Relaxed point defects in Nb4AlC2 (Cmcm)

Each is one defect in a periodic cell, named by the atoms that it adds and removes. Nearby atoms may have rearranged, and its site needn't be the most stable one. Unless it was free, the lattice is the bulk crystal's, which may come from another functional.

O in place of one C atom (Al10C19Nb40O), relaxed in r2SCAN:
70
Lattice="-8.2145 -5.2941 0 16.429 0 0 0 0 11.298" pbc="T T T"
Nb -4.943 -5.284 0.013
Nb 4.943 -5.284 0.013
Nb 0 0 0.003
O 8.214 -1.454 0.697
C -1.639 -1.442 0.689
C 1.639 -1.442 0.689
C 4.921 -1.428 0.683
C 11.508 -1.428 0.683
Nb -3.29 -2.779 1.217
Nb 0 -2.79 1.207
Nb 3.29 -2.779 1.217
Nb 6.559 -2.803 1.215
Nb 9.87 -2.803 1.215
Al -4.922 -4.169 2.827
Al -1.635 -4.177 2.82
Al 1.635 -4.177 2.82
Al 4.922 -4.169 2.827
Al 8.214 -4.165 2.829
Nb 1.642 -0.902 2.824
Nb 4.934 -0.911 2.822
Nb 8.214 -0.94 2.833
Nb 11.495 -0.911 2.822
Nb 14.787 -0.902 2.824
Nb -3.281 -2.789 4.436
Nb 0 -2.788 4.436
Nb 3.281 -2.789 4.436
Nb 6.566 -2.791 4.442
Nb 9.863 -2.791 4.442
C -1.641 -1.445 4.96
C 1.641 -1.445 4.96
C 4.926 -1.448 4.961
C 8.214 -1.448 4.957
C 11.503 -1.448 4.961
Nb 3.284 -0.004 5.647
Nb 6.574 -0.004 5.646
Nb 9.855 -0.004 5.646
Nb 13.145 -0.004 5.647
Nb 0 0 5.65
C -3.284 -3.855 6.333
C 0 -3.857 6.338
C 3.284 -3.855 6.333
C 6.573 -3.852 6.342
C 9.856 -3.852 6.342
Nb -1.641 -2.517 6.858
Nb 1.641 -2.517 6.858
Nb 4.926 -2.511 6.859
Nb 8.214 -2.509 6.866
Nb 11.503 -2.511 6.859
Nb -6.577 -4.378 8.486
Nb -3.288 -4.389 8.468
Nb 0 -4.394 8.486
Nb 3.288 -4.389 8.468
Nb 6.577 -4.378 8.486
Al 0 -1.126 8.463
Al 3.28 -1.127 8.464
Al 6.568 -1.129 8.478
Al 9.861 -1.129 8.478
Al 13.149 -1.127 8.464
Nb -1.636 -2.496 10.085
Nb 1.636 -2.496 10.085
Nb 4.918 -2.505 10.093
Nb 8.214 -2.508 10.089
Nb 11.511 -2.505 10.093
C 0 -3.865 10.619
C -3.288 -3.848 10.607
C 3.288 -3.848 10.607
C 6.567 -3.848 10.613
C 9.862 -3.848 10.613
Nb -1.726 -5.246 11.265
Nb 1.726 -5.246 11.265

N in place of one C atom (Al10C19NNb40), relaxed in r2SCAN:
70
Lattice="-8.2145 -5.2941 0 16.429 0 0 0 0 11.298" pbc="T T T"
Nb -4.932 -5.291 0.005
Nb 4.932 -5.291 0.005
Nb 8.214 -5.293 0.001
C -1.641 -1.443 0.689
C 1.641 -1.443 0.689
C 4.923 -1.439 0.688
N 8.214 -1.449 0.69
C 11.506 -1.439 0.688
Nb -3.287 -2.782 1.211
Nb 0 -2.782 1.21
Nb 3.287 -2.782 1.211
Nb 6.578 -2.776 1.209
Nb 9.851 -2.776 1.209
Al -4.929 -4.162 2.824
Al -1.639 -4.166 2.825
Al 1.639 -4.166 2.825
Al 4.929 -4.162 2.824
Al 8.214 -4.166 2.827
Nb 1.643 -0.903 2.824
Nb 4.93 -0.904 2.823
Nb 8.214 -0.916 2.802
Nb 11.499 -0.904 2.823
Nb 14.786 -0.903 2.824
Nb -3.284 -2.782 4.438
Nb 0 -2.78 4.439
Nb 3.284 -2.782 4.438
Nb 6.571 -2.779 4.437
Nb 9.858 -2.779 4.437
C 8.214 -1.44 4.949
C -1.643 -1.442 4.961
C 1.643 -1.442 4.961
C 4.928 -1.442 4.96
C 11.501 -1.442 4.96
Nb 8.214 -5.291 5.648
Nb 3.285 -0.001 5.647
Nb 6.574 -0.001 5.645
Nb 9.855 -0.001 5.645
Nb 13.144 -0.001 5.647
C -3.285 -3.854 6.337
C 0 -3.855 6.338
C 3.285 -3.854 6.337
C 6.572 -3.851 6.337
C 9.856 -3.851 6.337
Nb -1.642 -2.517 6.859
Nb 1.642 -2.517 6.859
Nb 4.927 -2.513 6.859
Nb 8.214 -2.51 6.86
Nb 11.502 -2.513 6.859
Nb -6.576 -4.381 8.479
Nb -3.286 -4.394 8.474
Nb 0 -4.396 8.476
Nb 3.286 -4.394 8.474
Nb 6.576 -4.381 8.479
Al 0 -1.13 8.472
Al 3.28 -1.13 8.472
Al 6.571 -1.136 8.476
Al 9.858 -1.136 8.476
Al 13.149 -1.13 8.472
Nb -1.641 -2.515 10.089
Nb 1.641 -2.515 10.089
Nb 4.923 -2.513 10.091
Nb 8.214 -2.501 10.102
Nb 11.506 -2.513 10.091
C -3.285 -3.856 10.61
C 0 -3.86 10.613
C 3.285 -3.856 10.61
C 6.571 -3.849 10.612
C 9.858 -3.849 10.612
Nb -1.657 -5.289 11.295
Nb 1.657 -5.289 11.295

Cl in place of one C atom (Al10C19ClNb40), relaxed in r2SCAN:
70
Lattice="-8.2145 -5.2941 0 16.429 0 0 0 0 11.298" pbc="T T T"
Nb -4.948 -5.293 0.008
Nb 4.948 -5.293 0.008
Nb 0 -0.019 0.005
C -1.642 -1.444 0.687
C 1.642 -1.444 0.687
C 4.92 -1.425 0.681
C 11.509 -1.425 0.681
Cl 8.214 -1.314 0.701
Nb 6.48 -2.889 1.228
Nb 9.949 -2.889 1.228
Nb -3.295 -2.776 1.211
Nb 0 -2.788 1.197
Nb 3.295 -2.776 1.211
Al -1.659 -4.16 2.824
Al 1.659 -4.16 2.824
Al 8.214 -4.166 2.828
Nb 1.645 -0.904 2.822
Nb 4.942 -0.926 2.833
Nb 11.487 -0.926 2.833
Nb 14.784 -0.904 2.822
Al -4.895 -4.193 2.854
Al 4.895 -4.193 2.854
Nb 8.214 -0.88 3.029
Nb -3.285 -2.782 4.442
Nb 0 -2.803 4.437
Nb 3.285 -2.782 4.442
Nb 6.567 -2.805 4.453
Nb 9.862 -2.805 4.453
C 4.929 -1.451 4.97
C 8.214 -1.469 5.049
C 11.5 -1.451 4.97
C -1.639 -1.447 4.955
C 1.639 -1.447 4.955
Nb 0 -0.017 5.648
Nb 3.285 -0.008 5.647
Nb 13.144 -0.008 5.647
Nb 6.563 -0.003 5.678
Nb 9.866 -0.003 5.678
C -3.288 -3.851 6.325
C 3.288 -3.851 6.325
C 6.573 -3.868 6.345
C 9.856 -3.868 6.345
C 0 -3.849 6.345
Nb -1.644 -2.506 6.856
Nb 1.644 -2.506 6.856
Nb 4.935 -2.518 6.861
Nb 8.214 -2.536 6.889
Nb 11.494 -2.518 6.861
Al 0 -1.133 8.448
Al 3.303 -1.135 8.45
Al 13.126 -1.135 8.45
Nb -6.562 -4.422 8.474
Nb -3.292 -4.374 8.453
Nb 0 -4.371 8.488
Nb 3.292 -4.374 8.453
Nb 6.562 -4.422 8.474
Al 6.564 -1.106 8.463
Al 9.865 -1.106 8.463
Nb 8.214 -2.588 10.003
Nb -1.64 -2.465 10.074
Nb 1.64 -2.465 10.074
Nb 4.934 -2.499 10.079
Nb 11.495 -2.499 10.079
C 6.561 -3.87 10.601
C 9.868 -3.87 10.601
C -3.332 -3.808 10.584
C 0 -3.831 10.61
C 3.332 -3.808 10.584
Nb -1.835 -5.188 11.192
Nb 1.835 -5.188 11.192

S in place of one C atom (Al10C19Nb40S), relaxed in r2SCAN:
70
Lattice="-8.2145 -5.2941 0 16.429 0 0 0 0 11.298" pbc="T T T"
Nb 0 -0.02 0
C -1.643 -1.445 0.688
C 1.643 -1.445 0.688
C 4.91 -1.435 0.683
S 8.214 -1.358 0.714
C 11.519 -1.435 0.683
Nb 6.483 -2.87 1.222
Nb 9.946 -2.87 1.222
Nb -3.289 -2.782 1.208
Nb 0 -2.781 1.199
Nb 3.289 -2.782 1.208
Al -1.66 -4.152 2.827
Al 1.66 -4.152 2.827
Al 8.214 -4.165 2.828
Nb 1.646 -0.903 2.823
Nb 4.938 -0.919 2.833
Nb 11.491 -0.919 2.833
Nb 14.783 -0.903 2.823
Al -4.898 -4.187 2.857
Al 4.898 -4.187 2.857
Nb 8.214 -0.859 3.01
Nb -3.286 -2.775 4.444
Nb 0 -2.795 4.439
Nb 3.286 -2.775 4.444
Nb 6.57 -2.795 4.448
Nb 9.859 -2.795 4.448
C 8.214 -1.462 5.042
C -1.641 -1.442 4.956
C 1.641 -1.442 4.956
C 4.931 -1.445 4.969
C 11.498 -1.445 4.969
Nb 0 -0.012 5.645
Nb 3.288 -0.003 5.647
Nb 13.141 -0.003 5.647
Nb 6.563 0 5.679
Nb 9.866 0 5.679
C 6.572 -3.865 6.34
C 9.857 -3.865 6.34
C -3.287 -3.849 6.33
C 0 -3.846 6.344
C 3.287 -3.849 6.33
Nb -1.645 -2.504 6.856
Nb 1.645 -2.504 6.856
Nb 4.935 -2.519 6.861
Nb 8.214 -2.538 6.882
Nb 11.494 -2.519 6.861
Nb -6.559 -4.423 8.466
Nb -3.287 -4.38 8.458
Nb 0 -4.372 8.478
Nb 3.287 -4.38 8.458
Nb 6.559 -4.423 8.466
Al 0 -1.131 8.454
Al 3.304 -1.135 8.455
Al 6.569 -1.114 8.465
Al 9.86 -1.114 8.465
Al 13.125 -1.135 8.455
Nb 8.214 -2.589 10.01
Nb -1.642 -2.474 10.073
Nb 1.642 -2.474 10.073
Nb 4.933 -2.506 10.076
Nb 11.496 -2.506 10.076
C 6.562 -3.871 10.6
C 9.867 -3.871 10.6
C -3.317 -3.82 10.59
C 0 -3.811 10.596
C 3.317 -3.82 10.59
Nb -1.777 -5.217 11.22
Nb 1.777 -5.217 11.22
Nb 3.274 -0.006 11.295
Nb 13.155 -0.006 11.295

H in place of one C atom (Al10C19HNb40), relaxed in r2SCAN:
70
Lattice="-8.2145 -5.2941 0 16.429 0 0 0 0 11.298" pbc="T T T"
Nb -4.946 -5.281 0.016
Nb 4.946 -5.281 0.016
Nb 8.214 -5.273 0.001
H 8.214 -1.509 0.735
C -1.634 -1.43 0.689
C 1.634 -1.43 0.689
C 4.921 -1.426 0.685
C 11.508 -1.426 0.685
Nb -3.275 -2.769 1.221
Nb 0 -2.791 1.205
Nb 3.275 -2.769 1.221
Nb 6.542 -2.779 1.205
Nb 9.886 -2.779 1.205
Al -4.935 -4.154 2.808
Al -1.625 -4.185 2.816
Al 1.625 -4.185 2.816
Al 4.935 -4.154 2.808
Al 8.214 -4.116 2.806
Nb 8.214 -0.968 2.817
Nb 1.634 -0.892 2.827
Nb 4.926 -0.902 2.814
Nb 11.503 -0.902 2.814
Nb 14.795 -0.892 2.827
Nb -3.282 -2.784 4.435
Nb 0 -2.774 4.438
Nb 3.282 -2.784 4.435
Nb 6.561 -2.798 4.459
Nb 9.868 -2.798 4.459
C 8.214 -1.448 4.945
C -1.642 -1.443 4.961
C 1.642 -1.443 4.961
C 4.924 -1.445 4.954
C 11.505 -1.445 4.954
Nb 6.571 -0.005 5.63
Nb 9.858 -0.005 5.63
Nb 0 -0.002 5.665
Nb 3.286 -0.008 5.655
Nb 13.143 -0.008 5.655
C -3.285 -3.86 6.333
C 0 -3.863 6.333
C 3.285 -3.86 6.333
C 6.572 -3.854 6.352
C 9.857 -3.854 6.352
Nb -1.64 -2.528 6.859
Nb 1.64 -2.528 6.859
Nb 4.924 -2.514 6.859
Nb 8.214 -2.501 6.858
Nb 11.505 -2.514 6.859
Nb -6.575 -4.381 8.485
Nb -3.292 -4.393 8.466
Nb 0 -4.402 8.482
Nb 3.292 -4.393 8.466
Nb 6.575 -4.381 8.485
Al 0 -1.131 8.465
Al 3.281 -1.137 8.472
Al 6.567 -1.132 8.487
Al 9.862 -1.132 8.487
Al 13.148 -1.137 8.472
Nb -1.634 -2.507 10.087
Nb 1.634 -2.507 10.087
Nb 4.925 -2.512 10.098
Nb 8.214 -2.491 10.12
Nb 11.504 -2.512 10.098
C -3.278 -3.854 10.611
C 0 -3.875 10.617
C 3.278 -3.854 10.611
C 6.563 -3.853 10.605
C 9.866 -3.853 10.605
Nb -1.724 -5.248 11.262
Nb 1.724 -5.248 11.262
